Relaxed structures from a DFT study of an adlayer of HCOO on Mo(321)

They can include metastable forms and reference structures, such as a clean host or a free molecule. Learned potentials proposed many of the starting structures, and made any amorphous part.

A slab (C6H6Mo66O12), relaxed in rev-vdW-DF2 with the first 30 atoms held:
90
Lattice="9.9571 0 0 -1.9914 11.1768 0 0 0 25" pbc="T T F"
Mo 0 0 6
Mo 7.966 1.863 6
Mo 5.974 3.726 6
Mo 3.983 5.588 6
Mo 1.991 7.451 6
Mo 0 9.314 6
Mo 2.987 0.532 6.841
Mo 0.996 2.395 6.841
Mo 8.961 4.258 6.841
Mo 6.97 6.121 6.841
Mo 4.978 7.983 6.841
Mo 2.987 9.846 6.841
Mo 5.974 1.065 7.683
Mo 3.983 2.927 7.683
Mo 1.991 4.79 7.683
Mo 0 6.653 7.683
Mo 7.966 8.516 7.683
Mo 5.974 10.379 7.683
Mo 8.961 1.597 8.525
Mo 6.97 3.46 8.525
Mo 4.978 5.322 8.525
Mo 2.987 7.185 8.525
Mo 0.996 9.048 8.525
Mo -0.996 10.911 8.525
Mo 3.983 0.266 9.366
Mo 1.991 2.129 9.366
Mo 0 3.992 9.366
Mo 7.966 5.854 9.366
Mo 5.974 7.717 9.366
Mo 3.983 9.58 9.366
Mo 6.986 0.794 10.193
Mo 4.993 2.667 10.209
Mo 3.01 4.521 10.226
Mo 1.019 6.391 10.216
Mo -0.966 8.246 10.206
Mo 6.989 10.116 10.206
Mo 0.03 1.326 11.008
Mo 6.009 5.06 11.043
Mo 8 3.183 11.07
Mo 4.025 6.909 11.078
Mo 2.034 8.773 11.058
Mo 0.043 10.623 11.056
Mo 1.014 3.703 11.844
Mo 7.002 7.431 11.827
Mo 2.998 11.157 11.83
Mo 3.017 1.84 11.936
Mo -0.96 5.567 11.916
Mo 5.013 9.288 11.909
Mo 7.986 0.497 12.723
Mo 6.016 2.387 12.71
Mo 2.024 6.076 12.742
Mo 7.983 9.792 12.725
Mo 3.987 4.212 12.763
Mo 0.025 7.96 12.764
Mo 0.971 1.073 13.473
Mo 8.971 2.92 13.529
Mo 5.035 6.641 13.547
Mo 6.981 4.872 13.569
Mo 3.021 8.591 13.582
Mo 1.068 10.377 13.577
Mo 4.204 1.543 14.306
Mo 0.189 5.229 14.303
Mo 8.046 7.263 14.308
Mo 6.148 8.99 14.287
Mo 4.074 10.988 14.281
Mo 1.947 3.457 14.364
C 1.788 0.249 15.494
O 1.432 1.564 15.478
O 8.452 2.745 15.593
O 6.826 4.299 15.608
O 4.538 6.509 15.61
O 2.806 7.945 15.604
O 1.113 11.111 15.558
H -0.867 10.786 16.091
O 4.452 2.496 16.17
C 7.531 3.403 16.162
O 2.825 4.055 16.194
C 3.566 7.101 16.167
O 0.128 5.748 16.34
O 6.172 9.584 16.304
O 4.525 11.116 16.328
O 8.463 7.307 16.355
C 3.818 3.452 16.7
C -0.589 6.617 16.917
C 5.456 10.457 16.881
H 7.327 3.178 17.224
H 3.365 6.864 17.227
H 4.164 3.796 17.692
H 5.659 10.656 17.948
H -0.417 6.788 17.995

A slab (C9H9Mo66O18), relaxed in rev-vdW-DF2 with the first 30 atoms held:
102
Lattice="9.9571 0 0 -1.9914 11.1768 0 0 0 25" pbc="T T F"
Mo 0 0 6
Mo 7.966 1.863 6
Mo 5.974 3.726 6
Mo 3.983 5.588 6
Mo 1.991 7.451 6
Mo 0 9.314 6
Mo 2.987 0.532 6.841
Mo 0.996 2.395 6.841
Mo 8.961 4.258 6.841
Mo 6.97 6.121 6.841
Mo 4.978 7.983 6.841
Mo 2.987 9.846 6.841
Mo 5.974 1.065 7.683
Mo 3.983 2.927 7.683
Mo 1.991 4.79 7.683
Mo 0 6.653 7.683
Mo 7.966 8.516 7.683
Mo 5.974 10.379 7.683
Mo 8.961 1.597 8.525
Mo 6.97 3.46 8.525
Mo 4.978 5.322 8.525
Mo 2.987 7.185 8.525
Mo 0.996 9.048 8.525
Mo -0.996 10.911 8.525
Mo 3.983 0.266 9.366
Mo 1.991 2.129 9.366
Mo 0 3.992 9.366
Mo 7.966 5.854 9.366
Mo 5.974 7.717 9.366
Mo 3.983 9.58 9.366
Mo 6.994 0.81 10.221
Mo 5.01 2.652 10.184
Mo 3.008 4.535 10.206
Mo 1.019 6.374 10.197
Mo -0.984 8.258 10.227
Mo 6.991 10.107 10.191
Mo 4.034 6.886 11.04
Mo 2.036 8.762 11.044
Mo 0.019 10.635 11.047
Mo 0.034 1.302 11.065
Mo 7.997 3.191 11.063
Mo 6.035 5.044 11.079
Mo 4.989 0.007 11.882
Mo 3.008 1.841 11.853
Mo 1.006 3.716 11.892
Mo -0.958 5.594 11.907
Mo 6.987 7.459 11.919
Mo 5.005 9.307 11.895
Mo 4.057 4.154 12.646
Mo 8.025 0.501 12.675
Mo 0.08 7.958 12.678
Mo 6.049 2.337 12.8
Mo 2.016 6.09 12.768
Mo 7.99 9.8 12.81
Mo 3.045 8.508 13.429
Mo 1.023 1.07 13.534
Mo 9.036 2.933 13.537
Mo 1.071 10.387 13.49
Mo 7.01 4.83 13.552
Mo 4.955 6.638 13.571
Mo 3.873 1.641 14.307
Mo 2.162 3.453 14.255
Mo -0.075 5.424 14.35
Mo 7.961 7.141 14.393
Mo 5.857 9.148 14.401
Mo 3.927 10.781 14.35
O 2.026 5.528 14.872
O 5.864 2.126 14.98
C 3.064 6.527 15.019
O 7.969 9.483 15.006
O 4.238 5.989 15.37
O 0.696 0.36 15.54
O 6.482 4.194 15.529
O 8.775 2.548 15.583
O 0.907 9.856 15.561
O -0.263 7.091 15.67
H 2.685 7.323 15.697
O 5.557 10.865 15.725
C 6.056 3.076 15.865
C -1.59 10.378 15.883
O 3.018 10.296 16.231
O -0.451 4.546 16.29
O 7.16 6.781 16.32
O 3.493 1.535 16.395
O 1.935 3.136 16.379
O 5.522 8.312 16.357
C 1.814 9.97 16.445
C 9.072 3.381 16.495
H 5.843 2.82 16.91
C 6.19 7.369 16.872
H -1.521 10.037 16.925
C 2.612 2.25 16.964
C -0.013 7.237 16.973
C 5.623 11.116 17.036
H 0.741 6.509 17.337
H 8.916 3.055 17.539
H 1.526 9.738 17.486
O 7.081 0.878 17.59
H 6.256 10.386 17.58
O -0.505 8.095 17.68
H 5.914 7.042 17.891
H 2.445 2.089 18.045

A slab (C9H9Mo66O18), relaxed in rev-vdW-DF2 with the first 30 atoms held:
102
Lattice="9.9571 0 0 -1.9914 11.1768 0 0 0 25" pbc="T T F"
Mo 0 0 6
Mo 7.966 1.863 6
Mo 5.974 3.726 6
Mo 3.983 5.588 6
Mo 1.991 7.451 6
Mo 0 9.314 6
Mo 2.987 0.532 6.841
Mo 0.996 2.395 6.841
Mo 8.961 4.258 6.841
Mo 6.97 6.121 6.841
Mo 4.978 7.983 6.841
Mo 2.987 9.846 6.841
Mo 5.974 1.065 7.683
Mo 3.983 2.927 7.683
Mo 1.991 4.79 7.683
Mo 0 6.653 7.683
Mo 7.966 8.516 7.683
Mo 5.974 10.379 7.683
Mo 8.961 1.597 8.525
Mo 6.97 3.46 8.525
Mo 4.978 5.322 8.525
Mo 2.987 7.185 8.525
Mo 0.996 9.048 8.525
Mo -0.996 10.911 8.525
Mo 3.983 0.266 9.366
Mo 1.991 2.129 9.366
Mo 0 3.992 9.366
Mo 7.966 5.854 9.366
Mo 5.974 7.717 9.366
Mo 3.983 9.58 9.366
Mo 6.987 0.813 10.22
Mo 4.999 2.659 10.191
Mo 3.004 4.539 10.22
Mo 1.016 6.385 10.191
Mo -0.979 8.264 10.22
Mo 6.99 10.11 10.191
Mo 0.056 1.307 11.061
Mo 7.997 3.185 11.053
Mo 6.03 5.032 11.061
Mo 4.014 6.91 11.053
Mo 2.047 8.758 11.061
Mo 0.031 10.636 11.053
Mo 4.987 0.004 11.872
Mo 3.027 1.864 11.895
Mo 1.004 3.729 11.872
Mo -0.955 5.59 11.895
Mo 6.978 7.455 11.872
Mo 5.019 9.315 11.895
Mo 8.004 0.469 12.697
Mo 4.021 4.194 12.696
Mo 0.038 7.92 12.696
Mo 6.009 2.354 12.804
Mo 2.026 6.08 12.803
Mo 8.001 9.805 12.803
Mo 1.051 1.109 13.529
Mo 9.022 2.949 13.467
Mo 7.025 4.834 13.529
Mo 5.039 6.675 13.467
Mo 3.042 8.56 13.529
Mo 1.056 10.401 13.467
Mo 2.104 3.428 14.345
Mo 8.077 7.154 14.345
Mo 4.095 10.879 14.345
Mo 3.945 1.618 14.352
Mo -0.038 5.344 14.352
Mo 5.936 9.069 14.352
O 6.029 2.074 15.005
O 2.046 5.798 15.005
O 8.02 9.525 15.005
O 0.69 0.411 15.577
O 8.8 2.442 15.591
O 6.664 4.136 15.577
O 4.817 6.167 15.591
O 2.681 7.861 15.577
O 0.834 9.893 15.591
C 6.357 2.974 15.898
C 2.375 6.699 15.898
C -1.608 10.425 15.898
O 3.268 2.832 15.995
O -0.714 6.56 15.995
O 5.26 10.284 15.995
O 4.435 0.208 16.072
O 0.45 3.935 16.073
O 6.426 7.659 16.073
C -0.372 3 16.394
C 5.603 6.725 16.394
C 1.62 10.45 16.394
H 6.354 2.637 16.944
H 2.372 6.361 16.944
H -1.611 10.088 16.944
C 3.492 3.157 17.272
C -0.488 6.885 17.271
C 5.484 10.609 17.272
H -0.373 2.671 17.449
H 5.601 6.396 17.45
H 1.619 10.121 17.449
O 7.067 0.439 17.811
H 4.1 2.385 17.791
O 3.083 4.164 17.811
H 0.12 6.113 17.79
O -0.896 7.892 17.81
H 6.091 9.836 17.791

A slab (C9H9Mo66O18), relaxed in rev-vdW-DF2 with the first 30 atoms held:
102
Lattice="9.9571 0 0 -1.9914 11.1768 0 0 0 25" pbc="T T F"
Mo 0 0 6
Mo 7.966 1.863 6
Mo 5.974 3.726 6
Mo 3.983 5.588 6
Mo 1.991 7.451 6
Mo 0 9.314 6
Mo 2.987 0.532 6.841
Mo 0.996 2.395 6.841
Mo 8.961 4.258 6.841
Mo 6.97 6.121 6.841
Mo 4.978 7.983 6.841
Mo 2.987 9.846 6.841
Mo 5.974 1.065 7.683
Mo 3.983 2.927 7.683
Mo 1.991 4.79 7.683
Mo 0 6.653 7.683
Mo 7.966 8.516 7.683
Mo 5.974 10.379 7.683
Mo 8.961 1.597 8.525
Mo 6.97 3.46 8.525
Mo 4.978 5.322 8.525
Mo 2.987 7.185 8.525
Mo 0.996 9.048 8.525
Mo -0.996 10.911 8.525
Mo 3.983 0.266 9.366
Mo 1.991 2.129 9.366
Mo 0 3.992 9.366
Mo 7.966 5.854 9.366
Mo 5.974 7.717 9.366
Mo 3.983 9.58 9.366
Mo 6.999 0.81 10.211
Mo 5.009 2.656 10.18
Mo 3.008 4.539 10.21
Mo 1.018 6.375 10.195
Mo -0.984 8.254 10.232
Mo 6.993 10.104 10.193
Mo 0.045 1.299 11.059
Mo 7.998 3.191 11.057
Mo 6.027 5.048 11.081
Mo 4.022 6.9 11.06
Mo 2.045 8.751 11.053
Mo 0.028 10.636 11.055
Mo 3.016 1.856 11.846
Mo 4.997 0.008 11.874
Mo 1.007 3.715 11.89
Mo -0.965 5.582 11.904
Mo 6.971 7.457 11.921
Mo 4.996 9.308 11.91
Mo 8.049 0.504 12.664
Mo 4.057 4.159 12.655
Mo 0.047 7.94 12.654
Mo 6.052 2.338 12.779
Mo 1.998 6.095 12.773
Mo 7.999 9.794 12.808
Mo 1.081 10.43 13.427
Mo 1.054 1.058 13.533
Mo 9.046 2.917 13.529
Mo 7.005 4.823 13.548
Mo 2.985 8.528 13.518
Mo 4.919 6.66 13.58
Mo 3.887 1.636 14.314
Mo 2.157 3.435 14.257
Mo -0.084 5.403 14.346
Mo 4.049 10.877 14.328
Mo 7.932 7.098 14.391
Mo 5.855 9.144 14.402
O 2.021 5.494 14.864
O 5.914 2.066 14.962
O 7.978 9.462 15.003
C 3.081 6.461 15.079
O 4.255 5.873 15.344
O 1.586 9.155 15.281
O 6.491 4.143 15.523
O 0.843 0.281 15.553
O 8.805 2.504 15.573
O -0.306 7.041 15.678
O 5.652 10.868 15.746
H 2.734 7.174 15.844
C 6.109 3.012 15.859
C -1.546 10.326 15.887
O -0.454 4.512 16.285
O 7.129 6.782 16.331
C 2.081 9.785 16.298
O 3.105 10.498 16.252
O 3.521 1.558 16.403
O 1.934 3.13 16.383
O 5.467 8.287 16.352
C 9.092 3.339 16.488
H 5.933 2.731 16.904
C 6.143 7.351 16.872
H -1.491 9.976 16.927
C 2.632 2.261 16.971
C 0.013 7.216 16.954
C 5.722 11.099 17.059
H 0.723 6.447 17.323
H 1.551 9.658 17.259
H 8.947 3.004 17.531
O 7.247 0.89 17.625
O -0.383 8.14 17.645
H 6.293 10.316 17.599
H 5.857 7.015 17.885
H 2.474 2.107 18.055

A slab (C9H9Mo66O18), relaxed in rev-vdW-DF2 with the first 30 atoms held:
102
Lattice="9.9571 0 0 -1.9914 11.1768 0 0 0 25" pbc="T T F"
Mo 0 0 6
Mo 7.966 1.863 6
Mo 5.974 3.726 6
Mo 3.983 5.588 6
Mo 1.991 7.451 6
Mo 0 9.314 6
Mo 2.987 0.532 6.841
Mo 0.996 2.395 6.841
Mo 8.961 4.258 6.841
Mo 6.97 6.121 6.841
Mo 4.978 7.983 6.841
Mo 2.987 9.846 6.841
Mo 5.974 1.065 7.683
Mo 3.983 2.927 7.683
Mo 1.991 4.79 7.683
Mo 0 6.653 7.683
Mo 7.966 8.516 7.683
Mo 5.974 10.379 7.683
Mo 8.961 1.597 8.525
Mo 6.97 3.46 8.525
Mo 4.978 5.322 8.525
Mo 2.987 7.185 8.525
Mo 0.996 9.048 8.525
Mo -0.996 10.911 8.525
Mo 3.983 0.266 9.366
Mo 1.991 2.129 9.366
Mo 0 3.992 9.366
Mo 7.966 5.854 9.366
Mo 5.974 7.717 9.366
Mo 3.983 9.58 9.366
Mo 6.991 0.811 10.224
Mo 5.008 2.651 10.193
Mo 3.005 4.534 10.207
Mo 1.013 6.38 10.189
Mo -0.978 8.263 10.217
Mo 6.989 10.11 10.184
Mo 0.031 10.641 11.048
Mo 0.043 1.313 11.066
Mo 7.999 3.187 11.06
Mo 6.032 5.027 11.053
Mo 4.011 6.9 11.051
Mo 2.042 8.761 11.062
Mo 3.02 1.856 11.861
Mo 1.006 3.735 11.901
Mo -0.964 5.587 11.908
Mo 6.975 7.449 11.866
Mo 5.017 9.316 11.895
Mo 3.001 11.168 11.9
Mo 8.024 0.492 12.679
Mo 4.052 4.184 12.679
Mo 0.052 7.94 12.676
Mo 6.039 2.337 12.814
Mo 2.026 6.075 12.769
Mo 8.002 9.826 12.78
Mo 1.05 1.109 13.517
Mo 9.015 2.943 13.533
Mo 7.011 4.823 13.525
Mo 5.045 6.664 13.467
Mo 3.027 8.512 13.536
Mo 1.066 10.405 13.502
Mo 3.9 1.657 14.327
Mo 2.174 3.453 14.286
Mo 8.012 7.183 14.328
Mo 5.951 9.114 14.335
Mo -0.129 5.408 14.381
Mo 3.959 10.738 14.392
O 5.911 2.127 15.03
O 2.003 5.656 14.951
O 8.031 9.54 14.965
O 0.681 0.435 15.53
O 2.587 7.726 15.52
O 8.747 2.452 15.587
O 6.558 4.201 15.561
O 4.803 6.242 15.624
O 0.843 9.927 15.597
C 6.133 3.08 15.893
C 2.293 6.57 15.858
O -0.548 6.978 15.88
C -1.62 10.456 15.86
O 5.493 10.519 15.877
O 6.495 7.658 16.06
O -0.432 4.434 16.296
O 2.941 10.434 16.258
O 3.541 1.612 16.446
O 2.018 3.245 16.421
C 5.601 6.8 16.411
C 9.105 3.267 16.495
C 1.751 10.053 16.472
H 5.926 2.845 16.95
H 2.21 6.268 16.909
H -1.705 10.161 16.914
C 2.689 2.357 17.014
C -0.555 7.302 17.177
C 5.529 10.753 17.19
H 6.829 0.392 17.482
H 9.027 2.92 17.543
H 5.549 6.555 17.488
H 8.485 7.856 17.468
H 1.485 9.803 17.515
O 0.342 7.051 17.957
O 6.252 10.179 17.982
H 2.537 2.228 18.102

A slab (C10H10Mo66O20), relaxed in rev-vdW-DF2 with the first 30 atoms held:
106
Lattice="9.9571 0 0 -1.9914 11.1768 0 0 0 25" pbc="T T F"
Mo 0 0 6
Mo 7.966 1.863 6
Mo 5.974 3.726 6
Mo 3.983 5.588 6
Mo 1.991 7.451 6
Mo 0 9.314 6
Mo 2.987 0.532 6.841
Mo 0.996 2.395 6.841
Mo 8.961 4.258 6.841
Mo 6.97 6.121 6.841
Mo 4.978 7.983 6.841
Mo 2.987 9.846 6.841
Mo 5.974 1.065 7.683
Mo 3.983 2.927 7.683
Mo 1.991 4.79 7.683
Mo 0 6.653 7.683
Mo 7.966 8.516 7.683
Mo 5.974 10.379 7.683
Mo 8.961 1.597 8.525
Mo 6.97 3.46 8.525
Mo 4.978 5.322 8.525
Mo 2.987 7.185 8.525
Mo 0.996 9.048 8.525
Mo -0.996 10.911 8.525
Mo 3.983 0.266 9.366
Mo 1.991 2.129 9.366
Mo 0 3.992 9.366
Mo 7.966 5.854 9.366
Mo 5.974 7.717 9.366
Mo 3.983 9.58 9.366
Mo 6.982 0.783 10.142
Mo 4.988 2.681 10.201
Mo 2.988 4.536 10.206
Mo 0.994 6.404 10.219
Mo -0.979 8.234 10.242
Mo 7 10.094 10.197
Mo 0.067 1.31 11.032
Mo 8.022 3.174 11.034
Mo 6 5.063 11.038
Mo 4.006 6.89 11.092
Mo 2.038 8.755 11.095
Mo 0.066 10.616 11.074
Mo 3.033 1.882 11.848
Mo 5.037 0.023 11.879
Mo 0.999 3.725 11.895
Mo -0.979 5.578 11.93
Mo 6.973 7.441 11.93
Mo 4.995 9.256 11.921
Mo 7.978 0.509 12.603
Mo 6.007 2.404 12.626
Mo 1.959 6.042 12.731
Mo 7.985 9.784 12.739
Mo 4.04 4.18 12.784
Mo -0.021 7.947 12.852
Mo 1.064 1.131 13.431
Mo 8.976 2.823 13.543
Mo 7.003 4.706 13.467
Mo 1.113 10.473 13.471
Mo 5.001 6.57 13.65
Mo 3.052 8.596 13.579
Mo 5.864 9.12 14.331
Mo 4.171 11.129 14.272
Mo 3.982 1.559 14.388
Mo 1.971 3.364 14.36
Mo 7.904 7.106 14.415
Mo -0.061 5.218 14.454
O 2.828 6.693 14.547
O 8.199 0.87 14.704
O -1.739 10.851 14.656
O 4.555 4.879 14.82
O 0.272 9.017 14.803
C 6.927 10.904 15.184
C 1.68 6.305 15.265
O 8.957 3.451 15.635
O 6.831 4.129 15.597
O 5.989 7.309 15.555
O 5.576 1.246 15.802
O 1.617 5.051 15.781
O 2.674 8.955 15.806
O 3.615 3.207 15.881
C 4.303 4.277 15.912
C -0.467 9.156 15.855
H 1.394 7.103 15.963
O 8.423 8.526 16.008
O 1.308 2.164 16.114
O -1.052 6.079 16.083
O 3.005 0.676 16.184
C 7.824 3.683 16.21
O 4.714 9.824 16.169
H 6.972 10.949 16.293
C 3.576 9.354 16.566
H -0.082 9.822 16.639
C 1.989 1.259 16.674
H 4.641 4.681 16.87
C 5.722 7.223 16.901
C 5.939 1.433 17.079
H 7.749 3.479 17.291
O 4.624 6.941 17.318
H 6.789 0.775 17.355
C -0.798 6.057 17.4
H 6.624 7.41 17.511
H 0.155 5.534 17.625
H 1.648 0.923 17.674
H 3.402 9.346 17.656
O 5.437 2.231 17.84
O 8.431 6.526 18.25

A slab (C10H10Mo66O20), relaxed in rev-vdW-DF2 with the first 30 atoms held:
106
Lattice="9.9571 0 0 -1.9914 11.1768 0 0 0 25" pbc="T T F"
Mo 0 0 6
Mo 7.966 1.863 6
Mo 5.974 3.726 6
Mo 3.983 5.588 6
Mo 1.991 7.451 6
Mo 0 9.314 6
Mo 2.987 0.532 6.841
Mo 0.996 2.395 6.841
Mo 8.961 4.258 6.841
Mo 6.97 6.121 6.841
Mo 4.978 7.983 6.841
Mo 2.987 9.846 6.841
Mo 5.974 1.065 7.683
Mo 3.983 2.927 7.683
Mo 1.991 4.79 7.683
Mo 0 6.653 7.683
Mo 7.966 8.516 7.683
Mo 5.974 10.379 7.683
Mo 8.961 1.597 8.525
Mo 6.97 3.46 8.525
Mo 4.978 5.322 8.525
Mo 2.987 7.185 8.525
Mo 0.996 9.048 8.525
Mo -0.996 10.911 8.525
Mo 3.983 0.266 9.366
Mo 1.991 2.129 9.366
Mo 0 3.992 9.366
Mo 7.966 5.854 9.366
Mo 5.974 7.717 9.366
Mo 3.983 9.58 9.366
Mo 6.984 0.821 10.207
Mo 4.994 2.666 10.209
Mo 3.007 4.524 10.225
Mo 1.021 6.366 10.189
Mo -0.969 8.252 10.216
Mo 6.991 10.105 10.182
Mo 7.997 3.182 11.041
Mo 2.042 8.759 11.048
Mo 0.026 10.636 11.037
Mo 0.042 1.3 11.057
Mo 6.026 5.027 11.071
Mo 4.029 6.897 11.07
Mo 4.98 0 11.888
Mo 3.008 1.864 11.892
Mo 1.016 3.71 11.93
Mo -0.968 5.57 11.905
Mo 7.002 7.459 11.883
Mo 5.011 9.356 11.869
Mo 8.033 0.511 12.655
Mo 0.075 7.942 12.657
Mo 6.028 2.324 12.787
Mo 4.045 4.213 12.76
Mo 1.997 6.07 12.758
Mo 8.011 9.787 12.779
Mo 5.068 6.786 13.424
Mo 1.001 1.035 13.524
Mo 9.017 2.904 13.521
Mo 7.047 4.767 13.507
Mo 3.042 8.52 13.507
Mo 1.08 10.378 13.499
Mo 3.828 1.623 14.342
Mo 2.072 3.312 14.403
Mo -0.145 5.391 14.365
Mo 8.006 7.13 14.362
Mo 5.867 9.167 14.35
Mo 3.96 10.828 14.364
O 4.536 5.28 14.723
O 1.921 5.705 14.938
O 5.885 1.996 14.976
O 7.971 9.373 14.97
O 0.655 0.254 15.498
O 6.646 4.008 15.547
O 2.796 7.684 15.469
O 8.78 2.44 15.563
O 0.932 9.835 15.56
C 2.327 6.587 15.822
O -0.324 7.05 15.784
O 5.581 10.812 15.759
C 6.229 2.885 15.878
C 4.315 4.934 15.945
C -1.586 10.27 15.851
O 3.627 3.932 16.211
O 3.024 10.373 16.229
O -0.47 4.447 16.274
O 7.152 6.719 16.296
O 5.509 8.247 16.306
O 3.309 1.304 16.404
O 1.519 2.643 16.373
C 1.842 9.977 16.438
C 9.08 3.268 16.477
H 4.789 5.536 16.733
C 2.293 1.829 16.947
H 6.123 2.571 16.925
H 2.24 6.317 16.883
C 6.24 7.381 16.861
H -1.479 9.917 16.884
C -0.303 7.147 17.114
C 5.682 11.008 17.073
H 8.938 2.937 17.521
H 1.571 9.714 17.477
H 0.148 6.264 17.607
H 6.316 10.248 17.574
O 7.177 0.757 17.684
O -0.7 8.111 17.747
H 6.058 7.172 17.935
H 2.077 1.56 17.997

A slab (C10H10Mo66O20), relaxed in rev-vdW-DF2 with the first 30 atoms held:
106
Lattice="9.9571 0 0 -1.9914 11.1768 0 0 0 25" pbc="T T F"
Mo 0 0 6
Mo 7.966 1.863 6
Mo 5.974 3.726 6
Mo 3.983 5.588 6
Mo 1.991 7.451 6
Mo 0 9.314 6
Mo 2.987 0.532 6.841
Mo 0.996 2.395 6.841
Mo 8.961 4.258 6.841
Mo 6.97 6.121 6.841
Mo 4.978 7.983 6.841
Mo 2.987 9.846 6.841
Mo 5.974 1.065 7.683
Mo 3.983 2.927 7.683
Mo 1.991 4.79 7.683
Mo 0 6.653 7.683
Mo 7.966 8.516 7.683
Mo 5.974 10.379 7.683
Mo 8.961 1.597 8.525
Mo 6.97 3.46 8.525
Mo 4.978 5.322 8.525
Mo 2.987 7.185 8.525
Mo 0.996 9.048 8.525
Mo -0.996 10.911 8.525
Mo 3.983 0.266 9.366
Mo 1.991 2.129 9.366
Mo 0 3.992 9.366
Mo 7.966 5.854 9.366
Mo 5.974 7.717 9.366
Mo 3.983 9.58 9.366
Mo 6.988 0.793 10.204
Mo 4.984 2.667 10.182
Mo 2.997 4.531 10.182
Mo 1.009 6.396 10.22
Mo -0.984 8.24 10.204
Mo 6.981 10.112 10.228
Mo 0.043 1.322 11.042
Mo 2.02 8.768 11.032
Mo 8.012 3.182 11.065
Mo 6.014 5.041 11.105
Mo 4.035 6.904 11.052
Mo 0.047 10.616 11.059
Mo 3.007 1.873 11.858
Mo 1.045 3.728 11.895
Mo -0.972 5.601 11.887
Mo 6.969 7.411 11.928
Mo 4.972 9.325 11.902
Mo 3.009 11.169 11.874
Mo 5.94 2.297 12.669
Mo 3.951 4.234 12.721
Mo 2.034 6.13 12.704
Mo 7.937 9.783 12.703
Mo 8.042 0.499 12.784
Mo -0.005 7.933 12.767
Mo 1.086 1.014 13.493
Mo 9.074 3.015 13.451
Mo 3.026 8.482 13.472
Mo 1.008 10.45 13.468
Mo 7.076 4.729 13.604
Mo 4.951 6.752 13.649
Mo 3.99 1.622 14.292
Mo 1.941 3.385 14.4
Mo 0.065 5.338 14.38
Mo 7.897 7.066 14.353
Mo 6.031 9.094 14.371
Mo 4.018 10.988 14.406
O 4.721 4.851 14.648
O 8.298 1.542 14.717
O 6.418 2.89 14.656
O 0.357 8.9 14.8
C 6.997 1.726 15.166
O 0.694 0.442 15.51
O 2.831 8.458 15.622
O 1.719 5.059 15.72
C 4.524 4.269 15.782
O 7.19 5.418 15.841
O -0.368 7.059 15.81
O 4.619 7.129 15.791
O 3.839 3.199 15.864
C 0.196 8.219 15.857
O 5.295 10.245 15.942
O 4.675 0.477 15.968
O 7.197 8.271 15.956
H 6.931 1.733 16.269
O 1.355 2.448 16.262
O -0.788 4.437 16.289
C 3.677 7.801 16.306
C 0.908 1.28 16.438
C 8.004 4.751 16.595
H 4.937 4.747 16.678
H 0.501 8.634 16.826
H 6.996 10.531 17.042
C 5.92 10.766 17.032
C 1.839 5.181 17.061
C 2.225 11.053 17.074
C 7.081 7.926 17.259
H 3.606 7.834 17.404
O 1.05 10.991 17.375
H 0.675 0.98 17.473
H 2.196 4.247 17.534
H 7.61 4.434 17.581
H 7.916 7.273 17.58
O 1.62 6.209 17.664
H 3.05 10.643 17.688
O 7.345 0.267 17.857
O 6.213 8.314 18.005

A slab (C10H10Mo66O20), relaxed in rev-vdW-DF2 with the first 30 atoms held:
106
Lattice="9.9571 0 0 -1.9914 11.1768 0 0 0 25" pbc="T T F"
Mo 0 0 6
Mo 7.966 1.863 6
Mo 5.974 3.726 6
Mo 3.983 5.588 6
Mo 1.991 7.451 6
Mo 0 9.314 6
Mo 2.987 0.532 6.841
Mo 0.996 2.395 6.841
Mo 8.961 4.258 6.841
Mo 6.97 6.121 6.841
Mo 4.978 7.983 6.841
Mo 2.987 9.846 6.841
Mo 5.974 1.065 7.683
Mo 3.983 2.927 7.683
Mo 1.991 4.79 7.683
Mo 0 6.653 7.683
Mo 7.966 8.516 7.683
Mo 5.974 10.379 7.683
Mo 8.961 1.597 8.525
Mo 6.97 3.46 8.525
Mo 4.978 5.322 8.525
Mo 2.987 7.185 8.525
Mo 0.996 9.048 8.525
Mo -0.996 10.911 8.525
Mo 3.983 0.266 9.366
Mo 1.991 2.129 9.366
Mo 0 3.992 9.366
Mo 7.966 5.854 9.366
Mo 5.974 7.717 9.366
Mo 3.983 9.58 9.366
Mo 6.986 0.82 10.209
Mo 4.996 2.669 10.211
Mo 3.009 4.527 10.223
Mo 1.021 6.37 10.186
Mo -0.971 8.254 10.217
Mo 6.989 10.106 10.182
Mo 7.994 3.185 11.042
Mo 2.043 8.756 11.05
Mo 0.023 10.637 11.034
Mo 0.04 1.3 11.058
Mo 6.026 5.032 11.074
Mo 4.032 6.893 11.081
Mo 3.017 1.86 11.872
Mo 1.009 3.715 11.908
Mo -0.971 5.581 11.905
Mo 6.997 7.464 11.896
Mo 5.012 9.345 11.872
Mo 2.993 11.173 11.883
Mo 8.03 0.511 12.656
Mo 0.079 7.949 12.662
Mo 6.032 2.327 12.797
Mo 4.051 4.204 12.776
Mo 2 6.066 12.751
Mo 8.012 9.793 12.784
Mo 1.016 1.044 13.523
Mo 9.013 2.908 13.518
Mo 7.062 4.787 13.51
Mo 5.059 6.759 13.457
Mo 3.04 8.506 13.515
Mo 1.075 10.394 13.49
Mo 3.85 1.631 14.333
Mo 2.066 3.334 14.314
Mo 5.883 9.174 14.349
Mo -0.142 5.405 14.358
Mo 8.017 7.167 14.385
Mo 3.936 10.81 14.35
O 4.539 5.243 14.799
O 1.948 5.636 14.939
O 5.893 2.054 15.007
O 7.976 9.421 14.977
O 0.674 0.3 15.506
O 6.715 4.058 15.546
O 2.753 7.649 15.473
O 8.82 2.438 15.58
O 0.925 9.872 15.556
O 5.573 10.858 15.707
C 2.313 6.542 15.823
O -0.277 7.069 15.762
C 6.248 2.959 15.882
C -1.573 10.318 15.866
C 4.445 5.126 16.106
O 3.016 10.388 16.231
O 1.677 2.851 16.347
O -0.462 4.463 16.269
O 5.532 8.337 16.319
O 3.385 1.416 16.399
O 7.218 6.861 16.351
C 1.826 10.003 16.439
C 9.131 3.275 16.482
O 4.027 4.124 16.674
H 4.782 6.017 16.657
C 2.417 2.021 16.945
H 6.102 2.707 16.942
H 2.225 6.267 16.883
C 6.32 7.551 16.913
H -1.471 9.971 16.896
C 5.6 11.146 17.008
C -0.24 7.158 17.101
H 6.729 0.589 17.324
H 9.049 2.939 17.532
H 1.546 9.745 17.475
H 0.107 6.225 17.584
O -0.517 8.159 17.732
O 6.475 10.807 17.78
H 2.213 1.815 18.011
H 6.206 7.44 18.008
